Relaxed structures from a DFT study of interstitial H in amorphous In-Ga-Zn oxide (In:Ga:Zn = 2:1:3)

They can include metastable forms and reference structures, such as a clean host or a free molecule. Learned potentials proposed many of the starting structures, and made any amorphous part.

A periodic cell (Ga12HIn24O90Zn36, charge -1), relaxed in r2SCAN:
163
Lattice="12.6884 0 0 0 12.6884 0 0 0 12.6884" pbc="T T T"
O 4.36 5.444 0.089
Ga 6.172 5.917 0.122
Zn 8.884 10.27 0.15
O 1.432 1.795 0.306
In 6.052 2.318 0.586
Ga 1.193 3.598 0.609
O 12.22 12.211 0.569
O 6.995 0.249 0.689
O 4.159 11.99 0.723
O 12.057 3.817 0.791
O 2.165 9.458 0.773
O 12.063 9.608 0.793
Zn 8.332 4.129 0.987
Zn 11.017 5.449 1.048
O 5.567 7.788 0.99
O 8.812 8.39 1.012
In 0.576 7.966 1.383
Zn 3.853 8.409 1.504
O 9.52 11.542 1.545
In 8.834 0.92 1.584
Ga 3.458 5.47 1.686
O 7.166 5.729 1.705
In 5.979 11.282 1.658
O 10.885 1.471 1.811
O 4.414 2.455 1.798
Ga 11.294 11.045 1.821
In 0.439 0.827 1.981
O 2.199 4.2 2.023
O 2.532 7.052 2.011
Zn 7.135 8.42 2.03
Zn 2.887 10.925 1.953
Zn 3.819 0.72 2.118
O 7.45 2.572 2.147
O 11.634 6.846 2.158
O 9.73 4.426 2.258
Zn 10.151 8.177 2.372
O 4.378 9.879 2.666
O 2.23 12.568 2.825
O 7.234 10.197 2.901
In 11.113 3.124 3.042
O 4.587 5.228 3.182
Ga 6.322 5.854 3.318
O 10.667 9.864 3.251
O 12.256 11.959 3.301
O 5.351 12.651 3.322
O 0.355 2.418 3.404
Zn 6.634 1.467 3.515
Zn 4.258 3.297 3.525
O 0.552 8.321 3.609
O 8.295 0.422 3.707
Zn 1.416 4.015 3.79
Zn 9.188 5.322 3.843
O 6.56 7.656 3.801
In 8.903 11.044 3.822
Zn 2.173 7.255 4.017
O 9.665 7.219 4.078
Zn 5.072 8.905 4.252
In 11.816 6.788 4.439
In 12.589 10.13 4.398
O 11.013 4.763 4.535
O 1.069 5.732 4.531
O 7.439 5.146 4.647
Zn 11.67 0.502 4.8
O 5.625 2.56 4.782
Zn 2.194 12.422 4.842
O 2.759 2.988 4.902
O 10.596 2.172 4.997
O 1.804 10.569 5.137
O 3.585 7.785 5.157
In 5.362 12.006 5.309
In 8.105 7.836 5.363
O 10.152 12.099 5.415
Zn 8.959 1.027 5.489
O 8.403 9.867 5.64
Zn 6.932 3.672 5.758
O 4.978 10.064 5.812
O 0.659 0.651 5.865
O 3.669 0.323 6.03
Ga 11.142 3.654 6
O 11.508 9.326 5.976
Ga 1.419 2.331 6.096
H 6.57 6.175 6.184
In 4.322 2.539 6.446
O 6.234 7.053 6.435
Zn 0.91 5.601 6.536
In 3.015 9.565 6.514
Zn 10.125 10.511 6.55
O 0.199 3.598 6.593
O 11.992 6.645 6.57
O 6.953 12.246 6.615
O 8.011 2.299 6.652
In 4.206 6.468 6.694
O 5.343 4.446 6.913
O 8.803 7.117 7.168
O 2.599 5.355 7.32
O 1.482 8.241 7.316
Zn 7.477 10.508 7.306
O 10.36 4.285 7.52
Ga 12.476 8.941 7.488
O 2.553 2.286 7.571
Zn 12.586 12.635 7.638
Zn 6.92 1.019 7.911
O 0.159 10.722 7.972
O 11.152 1.181 8.093
Zn 8.742 3.439 8.098
In 10.569 6.461 8.114
O 3.958 8.098 8.139
O 5.077 1.507 8.17
O 9.336 11.083 8.23
In 3.279 0.291 8.326
O 3.261 10.848 8.304
Zn 2.409 3.989 8.688
In 7.28 7.1 8.681
O 6.91 9.243 8.688
Zn 9.641 0.284 8.759
Ga 5.811 4.861 8.779
Ga 2.295 7.782 8.945
O 11.507 8.232 8.889
O 1.243 0.115 9.091
O 7.079 3.567 9.1
In 11.712 2.943 9.189
In 4.947 9.838 9.197
O 7.992 0.806 9.542
Ga 1.119 10.952 9.595
O 1.004 3.163 9.732
O 4.259 4.177 9.699
O 11.829 5.228 9.842
O 9.128 6.5 9.766
O 9.728 3.233 9.881
O 2.097 6.267 9.943
Zn 9.465 10.265 9.886
Zn 4.845 2.301 9.995
O 1.459 9.051 10.071
O 5.376 11.632 10.254
O 3.355 1.12 10.442
Zn 10.042 4.97 10.644
O 12.203 10.848 10.742
In 7.915 2.69 10.84
In 1.31 1.401 10.862
Ga 0.56 5.753 10.903
O 4.365 8.806 10.92
In 11.951 8.751 10.881
O 11.828 1.453 11.056
Zn 3.399 5.227 11.122
O 9.861 9.045 11.249
O 6.095 1.628 11.303
O 2.128 11.356 11.274
O 9.249 11.704 11.301
In 7.105 12.275 11.259
O 6.847 7.046 11.463
Zn 3.942 12.231 11.486
Zn 11.105 12.36 11.491
Zn 2.757 9.46 11.571
In 8.866 7.314 11.817
O 1.68 4.749 11.981
O 0.003 7.167 12.024
Zn 5.951 8.764 11.977
O 6.853 4.114 12.285
O 9.634 5.491 12.419
O 6.909 10.365 12.483
Zn 0.678 10.852 12.519
O 9.078 2.298 12.563
Zn 11.026 2.346 12.617

A periodic cell (Ga12HIn24O90Zn36, charge -1), relaxed in HSE06:
163
Lattice="12.6884 0 0 0 12.6884 0 0 0 12.6884" pbc="T T T"
O 4.368 5.45 0.09
Ga 6.18 5.914 0.122
Zn 8.877 10.27 0.17
O 1.436 1.795 0.316
In 6.066 2.318 0.582
Ga 1.199 3.597 0.612
O 12.238 12.211 0.596
O 7 0.244 0.689
O 4.177 11.975 0.73
O 12.071 3.818 0.799
O 2.158 9.45 0.767
O 12.065 9.616 0.86
Zn 8.334 4.125 0.982
Zn 11.009 5.441 1.039
O 5.568 7.782 0.982
O 8.825 8.384 0.999
In 0.572 7.969 1.387
Zn 3.853 8.398 1.496
O 9.537 11.557 1.539
In 8.832 0.921 1.581
Ga 3.461 5.472 1.679
O 7.169 5.728 1.702
In 5.991 11.279 1.656
O 10.873 1.47 1.827
O 4.452 2.427 1.813
Zn 2.908 10.914 1.95
Ga 11.299 11.06 1.853
In 0.453 0.823 1.992
O 2.223 4.187 2.017
O 2.526 7.047 2.005
Zn 7.14 8.419 2.013
Zn 3.839 0.697 2.126
O 7.457 2.557 2.134
O 11.636 6.846 2.145
O 9.737 4.414 2.248
Zn 10.167 8.198 2.368
O 4.385 9.859 2.657
O 2.233 12.557 2.822
O 7.263 10.202 2.866
In 11.108 3.117 3.049
O 4.596 5.233 3.166
Ga 6.327 5.857 3.311
O 10.649 9.886 3.275
O 12.268 11.956 3.323
O 5.36 12.622 3.337
O 0.348 2.414 3.386
Zn 6.62 1.458 3.499
Zn 4.261 3.307 3.521
O 0.536 8.317 3.609
O 8.293 0.425 3.699
Zn 1.422 4.005 3.777
Zn 9.188 5.326 3.828
O 6.566 7.658 3.79
In 8.893 11.061 3.823
Zn 2.163 7.251 4.013
O 9.664 7.221 4.07
Zn 5.053 8.883 4.251
In 11.818 6.766 4.41
In 12.584 10.118 4.403
O 11.017 4.758 4.508
O 1.066 5.724 4.514
O 7.435 5.138 4.633
Zn 11.665 0.51 4.808
O 5.615 2.55 4.781
Zn 2.173 12.414 4.848
O 2.752 2.988 4.906
O 10.603 2.193 5.007
O 3.569 7.772 5.167
O 1.782 10.565 5.163
In 8.101 7.856 5.331
In 5.339 12.001 5.324
O 10.137 12.12 5.416
Zn 8.963 1.057 5.466
O 8.389 9.88 5.62
Zn 6.911 3.672 5.755
O 4.951 10.063 5.785
O 0.651 0.665 5.88
O 3.658 0.326 6.025
Ga 11.133 3.687 6.005
O 11.518 9.371 6
Ga 1.412 2.341 6.101
H 6.551 6.169 6.131
In 4.314 2.523 6.436
O 6.214 7.036 6.401
Zn 0.902 5.597 6.517
O 11.979 6.647 6.527
In 3.018 9.567 6.516
Zn 10.104 10.527 6.536
O 7.999 2.296 6.649
O 0.193 3.613 6.567
O 6.905 12.23 6.635
In 4.197 6.475 6.709
O 5.323 4.431 6.915
O 8.777 7.201 7.149
O 2.582 5.392 7.348
O 1.48 8.269 7.321
Zn 7.473 10.5 7.303
O 10.275 4.375 7.448
Ga 12.486 8.977 7.498
O 2.553 2.286 7.562
Zn 12.604 12.66 7.662
Zn 6.911 1.018 7.913
In 10.53 6.494 8.037
O 0.136 10.743 8.022
Zn 8.746 3.433 8.091
O 3.949 8.1 8.14
O 11.161 1.19 8.151
O 5.063 1.507 8.163
O 9.327 11.075 8.234
In 3.281 0.293 8.329
O 3.316 10.865 8.274
In 7.266 7.103 8.649
Zn 2.416 3.98 8.685
O 6.883 9.233 8.675
Zn 9.634 0.27 8.764
Ga 5.813 4.848 8.768
Ga 2.288 7.782 8.937
O 11.532 8.197 8.868
O 1.263 0.109 9.117
O 7.083 3.568 9.111
In 4.947 9.846 9.201
In 11.728 2.885 9.317
O 7.99 0.81 9.547
Ga 1.092 10.961 9.636
O 1.033 3.116 9.745
O 4.265 4.179 9.701
O 9.131 6.524 9.723
O 9.732 3.244 9.867
O 11.862 5.168 9.875
Zn 9.45 10.267 9.899
Zn 4.855 2.295 9.996
O 2.098 6.292 9.968
O 1.456 9.06 10.06
O 5.402 11.619 10.274
O 3.373 1.102 10.446
Zn 10.048 5.007 10.593
In 7.926 2.689 10.836
In 11.947 8.727 10.844
O 12.198 10.82 10.784
In 1.346 1.384 10.889
Ga 0.568 5.756 10.919
O 4.37 8.833 10.92
O 11.85 1.44 11.095
Zn 3.403 5.233 11.122
O 9.876 9.022 11.231
O 6.111 1.634 11.31
O 2.12 11.354 11.292
O 9.246 11.7 11.299
In 7.112 12.281 11.27
O 6.861 7.041 11.472
Zn 3.954 12.208 11.486
Zn 11.11 12.342 11.536
Zn 2.743 9.449 11.561
In 8.869 7.314 11.804
O 1.685 4.749 11.99
O 0.013 7.189 12.017
Zn 5.955 8.758 11.973
O 6.858 4.107 12.291
O 9.647 5.505 12.388
O 9.082 2.283 12.55
O 6.912 10.364 12.488
Zn 0.67 10.826 12.549
Zn 11.03 2.347 12.65

A periodic cell (Ga12HIn24O90Zn36, charge -1), relaxed in r2SCAN:
163
Lattice="12.6884 0 0 0 12.6884 0 0 0 12.6884" pbc="T T T"
O 4.371 5.52 0.084
Ga 6.194 5.985 0.134
Zn 8.928 10.236 0.157
O 1.455 1.818 0.307
O 12.275 12.249 0.535
In 6.051 2.371 0.613
Ga 1.193 3.616 0.596
O 2.278 9.384 0.633
O 6.99 0.317 0.671
O 4.167 11.989 0.699
O 12.064 3.817 0.792
O 5.675 7.908 0.778
O 12.184 9.68 0.892
Zn 8.343 4.166 1.011
Zn 11.065 5.445 1.111
O 8.829 8.373 1.071
In 0.646 7.999 1.382
Zn 3.942 8.405 1.358
O 9.577 11.582 1.384
In 8.842 0.944 1.549
In 6.008 11.293 1.599
O 4.354 2.482 1.741
Ga 3.468 5.499 1.687
O 7.174 5.868 1.747
O 10.892 1.479 1.798
Ga 11.323 11.107 1.804
Zn 2.909 10.895 1.865
In 0.454 0.847 1.978
O 2.178 4.261 2.005
Zn 7.116 8.406 2.048
Zn 3.81 0.724 2.065
O 2.61 7.105 2.05
O 7.455 2.63 2.159
O 11.681 6.879 2.165
O 9.742 4.433 2.276
Zn 10.196 8.206 2.398
O 4.402 9.856 2.592
O 2.233 12.534 2.781
O 7.253 10.199 2.86
In 11.09 3.091 3.072
O 5.368 0.001 3.229
O 4.619 5.226 3.154
O 10.636 9.922 3.229
O 12.24 11.996 3.309
O 0.359 2.434 3.414
Ga 6.326 5.886 3.369
Zn 6.682 1.472 3.502
Zn 4.264 3.3 3.474
O 8.345 0.43 3.63
O 0.6 8.331 3.634
Zn 1.407 4.048 3.767
In 8.878 11.049 3.846
Zn 9.213 5.33 3.854
O 6.534 7.675 3.96
O 9.711 7.228 4.099
Zn 2.248 7.282 4.065
Zn 5.016 8.945 4.219
In 11.872 6.78 4.414
In 12.546 10.133 4.389
O 11.039 4.759 4.521
O 1.127 5.756 4.559
O 5.643 2.578 4.72
O 7.472 5.234 4.68
Zn 11.6 0.484 4.824
O 2.75 2.99 4.842
Zn 2.132 12.411 4.796
O 10.553 2.171 5.028
O 1.758 10.572 5.132
O 3.717 7.692 5.215
In 5.317 12.068 5.206
In 8.185 7.805 5.394
O 10.088 12.09 5.428
Zn 8.851 1.002 5.527
O 8.315 9.86 5.649
Zn 6.897 3.753 5.724
O 4.849 10.159 5.703
O 0.612 0.646 5.862
O 3.626 0.353 5.971
Ga 1.384 2.32 6.006
Ga 11.145 3.661 5.998
O 11.411 9.362 5.954
In 4.291 2.469 6.333
O 7.04 12.517 6.299
O 0.223 3.625 6.524
Zn 0.897 5.619 6.541
O 11.934 6.62 6.533
In 2.959 9.653 6.568
Zn 10.041 10.534 6.611
O 7.978 2.434 6.655
O 5.202 4.403 6.796
In 4.241 6.521 6.872
O 1.38 8.25 7.195
Zn 7.319 10.738 7.173
O 8.61 7.054 7.255
Ga 12.411 9.003 7.449
O 2.519 2.327 7.498
O 10.417 4.276 7.548
O 2.493 5.585 7.57
Zn 12.475 12.646 7.66
Zn 6.91 1.076 7.824
O 0.138 10.755 7.933
O 5.058 1.569 8.142
Zn 8.765 3.463 8.107
In 10.584 6.44 8.107
O 3.846 8.296 8.076
O 11.001 1.095 8.164
O 9.107 11.042 8.203
In 3.171 0.377 8.297
O 3.127 10.968 8.349
O 5.664 6.41 8.493
Zn 2.301 3.963 8.648
Ga 5.593 4.583 8.636
Ga 2.201 7.72 8.792
O 11.422 8.278 8.821
In 5.297 10.176 8.866
Zn 9.562 0.124 9.033
O 1.152 0.171 9.096
In 7.486 7.17 9.076
In 11.654 2.828 9.202
O 7.199 3.976 9.159
O 7.892 1.003 9.489
Ga 1.212 10.968 9.502
O 0.936 3.133 9.7
O 4.144 4.064 9.696
O 11.932 5.351 9.825
O 9.307 6.505 9.844
O 7.23 9.119 9.784
O 9.737 3.307 9.916
O 1.42 9.037 9.942
Zn 8.954 10.092 9.884
Zn 4.782 2.207 10.032
O 2.219 6.464 10.131
H 4.435 8.055 10.215
O 5.401 11.702 10.333
O 3.289 1.087 10.43
Zn 10.239 4.98 10.716
O 4.492 8.883 10.716
O 12.29 10.874 10.737
In 7.888 2.836 10.84
In 11.916 8.82 10.785
In 1.263 1.41 10.881
Ga 0.613 5.879 10.935
O 9.271 11.856 10.97
O 11.798 1.466 11.071
Zn 3.409 5.19 11.13
O 2.186 11.284 11.222
In 7.136 12.399 11.249
O 6.093 1.746 11.315
O 9.872 9.119 11.332
O 6.976 6.922 11.393
Zn 2.73 9.372 11.393
Zn 11.135 12.318 11.446
Zn 3.921 12.2 11.471
Zn 6.279 8.849 11.681
In 8.983 7.317 11.916
O 1.673 4.751 11.954
O 12.678 7.276 12.027
O 6.858 4.176 12.356
O 9.698 5.474 12.463
O 7.004 10.463 12.472
Zn 0.722 10.866 12.479
O 9.059 2.342 12.553
Zn 11.007 2.364 12.618

A periodic cell (Ga12HIn24O90Zn36, charge -1), relaxed in HSE06:
163
Lattice="12.6884 0 0 0 12.6884 0 0 0 12.6884" pbc="T T T"
O 4.375 5.519 0.086
Ga 6.197 5.984 0.132
Zn 8.918 10.209 0.184
O 1.445 1.829 0.305
In 6.066 2.372 0.614
Ga 1.19 3.625 0.594
O 2.283 9.381 0.63
O 12.309 12.25 0.559
O 6.997 0.31 0.674
O 4.188 11.975 0.717
O 12.068 3.823 0.796
O 5.673 7.903 0.763
Zn 8.346 4.16 1.007
O 12.202 9.689 0.954
Zn 11.055 5.448 1.104
O 8.84 8.349 1.059
O 9.615 11.602 1.324
In 0.65 8.003 1.387
Zn 3.943 8.395 1.358
In 8.844 0.937 1.545
In 6.026 11.284 1.598
Ga 3.473 5.498 1.685
O 7.167 5.869 1.745
O 10.881 1.478 1.81
O 4.393 2.45 1.763
Ga 11.332 11.125 1.822
Zn 2.939 10.881 1.877
In 0.473 0.844 1.986
O 2.195 4.25 1.995
O 2.606 7.097 2.046
Zn 7.121 8.394 2.03
Zn 3.84 0.695 2.093
O 7.463 2.608 2.152
O 11.69 6.882 2.157
O 9.746 4.427 2.268
Zn 10.214 8.226 2.39
O 4.422 9.829 2.594
O 7.301 10.2 2.814
O 2.239 12.523 2.787
In 11.085 3.087 3.071
O 4.628 5.225 3.143
O 10.615 9.948 3.238
O 12.253 11.992 3.327
O 5.383 12.649 3.254
O 0.349 2.43 3.391
Ga 6.331 5.888 3.368
Zn 6.672 1.453 3.491
Zn 4.274 3.305 3.479
O 8.349 0.42 3.617
O 0.592 8.325 3.64
Zn 1.415 4.034 3.756
Zn 9.213 5.335 3.844
In 8.869 11.057 3.863
O 6.551 7.674 3.962
O 9.718 7.232 4.089
Zn 2.244 7.268 4.068
Zn 4.999 8.915 4.235
In 11.875 6.761 4.394
In 12.545 10.122 4.386
O 11.038 4.755 4.503
O 1.118 5.744 4.543
O 5.629 2.553 4.728
O 7.469 5.207 4.658
Zn 11.593 0.494 4.82
O 2.74 2.977 4.848
Zn 2.114 12.394 4.808
O 10.553 2.186 5.023
O 3.73 7.638 5.213
O 1.734 10.562 5.172
In 5.297 12.061 5.234
In 8.203 7.831 5.369
O 10.078 12.108 5.427
Zn 8.847 1.015 5.516
O 8.306 9.874 5.636
Zn 6.872 3.746 5.716
O 4.796 10.16 5.68
O 0.601 0.654 5.871
O 3.614 0.352 5.974
Ga 1.377 2.321 6.015
Ga 11.135 3.679 5.995
O 11.423 9.401 5.966
In 4.276 2.455 6.335
O 7.021 12.527 6.29
O 0.213 3.626 6.502
Zn 0.882 5.609 6.525
O 11.924 6.625 6.505
In 2.956 9.667 6.608
Zn 10.033 10.551 6.603
O 7.972 2.438 6.652
O 5.178 4.379 6.8
In 4.214 6.51 6.889
O 8.609 7.105 7.23
O 1.375 8.266 7.203
Zn 7.323 10.753 7.18
O 2.51 2.321 7.502
O 10.377 4.322 7.512
Ga 12.417 9.03 7.454
O 2.472 5.571 7.566
Zn 12.493 12.653 7.671
Zn 6.9 1.091 7.823
O 0.131 10.765 7.975
O 5.037 1.559 8.142
Zn 8.762 3.474 8.101
In 10.575 6.46 8.074
O 3.824 8.267 8.082
O 10.997 1.077 8.188
O 9.108 11.032 8.203
In 3.158 0.386 8.315
O 5.699 6.395 8.44
O 3.128 10.989 8.36
Ga 5.592 4.577 8.628
Zn 2.288 3.953 8.656
Ga 2.183 7.722 8.796
O 11.427 8.278 8.806
In 5.335 10.265 8.875
Zn 9.542 0.106 9.043
In 7.485 7.198 9.041
O 1.153 0.175 9.124
O 7.181 3.939 9.158
In 11.635 2.754 9.261
O 7.884 1.01 9.493
Ga 1.207 10.974 9.532
O 0.906 3.116 9.702
O 4.147 4.068 9.695
O 11.944 5.401 9.828
O 9.29 6.512 9.801
O 7.254 9.105 9.803
O 9.741 3.318 9.909
O 1.417 9.041 9.945
Zn 8.959 10.089 9.894
Zn 4.787 2.202 10.039
O 2.215 6.467 10.128
H 4.428 8.149 10.098
O 3.28 1.098 10.44
O 5.416 11.733 10.375
Zn 10.249 5.01 10.678
O 4.498 8.917 10.681
In 7.893 2.833 10.839
In 11.916 8.807 10.762
O 12.292 10.851 10.774
In 1.264 1.415 10.896
Ga 0.617 5.901 10.943
O 9.268 11.862 10.955
O 11.799 1.446 11.099
Zn 3.408 5.201 11.131
O 2.188 11.283 11.234
O 6.103 1.757 11.328
O 9.889 9.099 11.331
In 7.151 12.406 11.268
O 6.981 6.91 11.392
Zn 2.739 9.374 11.384
Zn 3.915 12.211 11.49
Zn 11.132 12.292 11.489
Zn 6.273 8.841 11.663
O 1.666 4.755 11.95
In 8.973 7.316 11.891
O 0.015 7.308 12.028
O 6.864 4.17 12.363
O 9.713 5.493 12.434
O 9.057 2.332 12.544
O 7.007 10.456 12.473
Zn 0.725 10.843 12.501
Zn 11.007 2.362 12.643
